Relaxed structures: Ge/Cd0.25Mg0.75S on GaAs(110)

Each layer is strained to the substrate's lattice, and an alloy is one quasirandom cell.

A superlattice of the two layers (Cd8Ge64Mg24S32), relaxed in r2SCAN:
128
Lattice="7.9917 0 0 0 11.302 0 0 0 32.262" pbc="T T T"
Ge 1.999 4.349 0.9
Ge 5.994 4.352 0.908
Ge 1.997 10.009 0.912
Ge 5.997 10.007 0.901
Ge 0 0.103 1.101
Ge 3.997 0.099 1.095
Ge 0.002 5.746 1.096
Ge 3.996 5.746 1.099
Ge 0 1.703 2.969
Ge 3.996 1.701 2.966
Ge 1.998 3.114 3.001
Ge 5.994 3.114 3.005
Ge 0.001 7.35 2.966
Ge 3.995 7.349 2.967
Ge 1.999 8.763 3.004
Ge 5.993 8.761 2.996
Ge 3.995 0.268 4.964
Ge 7.991 0.268 4.962
Ge 1.997 4.508 5.004
Ge 5.993 4.509 5.006
Ge -0.001 5.921 4.965
Ge 3.995 5.92 4.964
Ge 1.997 10.157 5.006
Ge 5.993 10.156 5.002
Ge 3.995 1.689 6.966
Ge 7.989 1.691 6.959
Ge 1.996 3.103 7.003
Ge 5.992 3.104 7.003
Ge 3.994 7.34 6.964
Ge 7.99 7.341 6.966
Ge 1.997 8.753 7.004
Ge 5.991 8.752 7.004
Ge 3.994 0.276 8.967
Ge 7.988 0.275 8.953
Ge 1.995 4.517 9.002
Ge 5.992 4.518 9
Ge 3.993 5.931 8.965
Ge 7.989 5.932 8.969
Ge 1.995 10.168 9
Ge 5.992 10.166 9.005
Ge 7.988 1.681 10.949
Ge 3.994 1.683 10.967
Ge 1.994 3.092 10.998
Ge 5.992 3.094 10.996
Ge 3.992 7.345 10.958
Ge 7.99 7.338 10.971
Ge 1.994 8.755 11.002
Ge 5.992 8.753 11.012
Ge 7.989 0.277 12.943
Ge 3.993 0.297 12.979
Ge 1.999 4.535 12.985
Ge 5.986 4.543 12.977
Ge 3.991 5.949 12.955
Ge 7.99 5.945 12.978
Ge 2.002 10.178 13.005
Ge 5.985 10.176 13.021
Ge 2.029 2.961 14.874
Ge 5.958 2.967 14.858
Ge 2.001 8.577 14.87
Ge 5.984 8.568 14.891
Ge 7.985 1.623 14.966
Ge 3.998 1.528 15.089
Ge 0.002 7.191 15.073
Ge 3.988 7.174 15.057
S 2.02 9.712 16.948
Cd 7.96 11.276 16.895
S 1.998 4.101 16.973
S 5.993 4.093 16.957
S 5.964 9.643 17.022
Mg 4 5.521 17.053
Mg 7.988 5.518 17.054
Mg 4.014 11.118 17.051
Cd 5.988 2.593 19.044
Cd 1.998 8.227 19.029
S 3.998 1.046 19.141
Cd 2.005 2.588 19.051
S 4.063 6.764 19.136
S 7.932 6.757 19.142
Mg 6.001 8.226 19.055
S -0.001 1.09 19.19
S 2.007 4.037 21.143
S 5.988 4.025 21.145
S 2.002 9.647 21.145
S 5.994 9.601 21.09
Mg 4.003 5.416 21.152
Mg 7.988 5.404 21.161
Mg 4.01 11.021 21.171
Mg 7.982 11.011 21.163
S 4.003 1.155 23.148
S 7.99 1.205 23.085
Mg 2.013 2.574 23.096
Mg 5.984 2.574 23.095
S 3.999 6.806 23.142
S 7.991 6.817 23.146
Mg 2.004 8.192 23.092
Mg 5.989 8.203 23.093
S 2.002 4.03 25.055
S 5.996 4.018 25.053
Mg 4.004 5.412 25.143
Mg 7.989 5.412 25.14
S 5.93 9.549 25.121
S 2.061 9.608 25.058
Mg 4.012 11.041 25.14
Cd 7.974 11.041 25.152
Cd 2.017 2.606 27.138
Cd 5.98 2.609 27.143
Cd 2.01 8.197 27.146
Mg 5.991 8.198 27.143
S 3.999 1.038 27.196
S 4.064 6.715 27.205
S 7.934 6.733 27.193
S 0.002 1.094 27.284
S 5.995 9.61 29.129
S 5.994 4.032 29.23
S 2.003 4.05 29.215
Mg 7.987 5.408 29.244
S 2.003 9.658 29.213
Mg 4.012 11.015 29.243
Mg 4.006 5.408 29.262
Mg 7.981 11.005 29.274
S 0 1.217 31.239
S 3.999 1.214 31.222
Mg 2.001 2.649 31.2
Mg 5.995 2.646 31.219
S 4.001 6.889 31.247
S 7.99 6.884 31.239
Mg 1.998 8.303 31.226
Mg 5.997 8.316 31.193
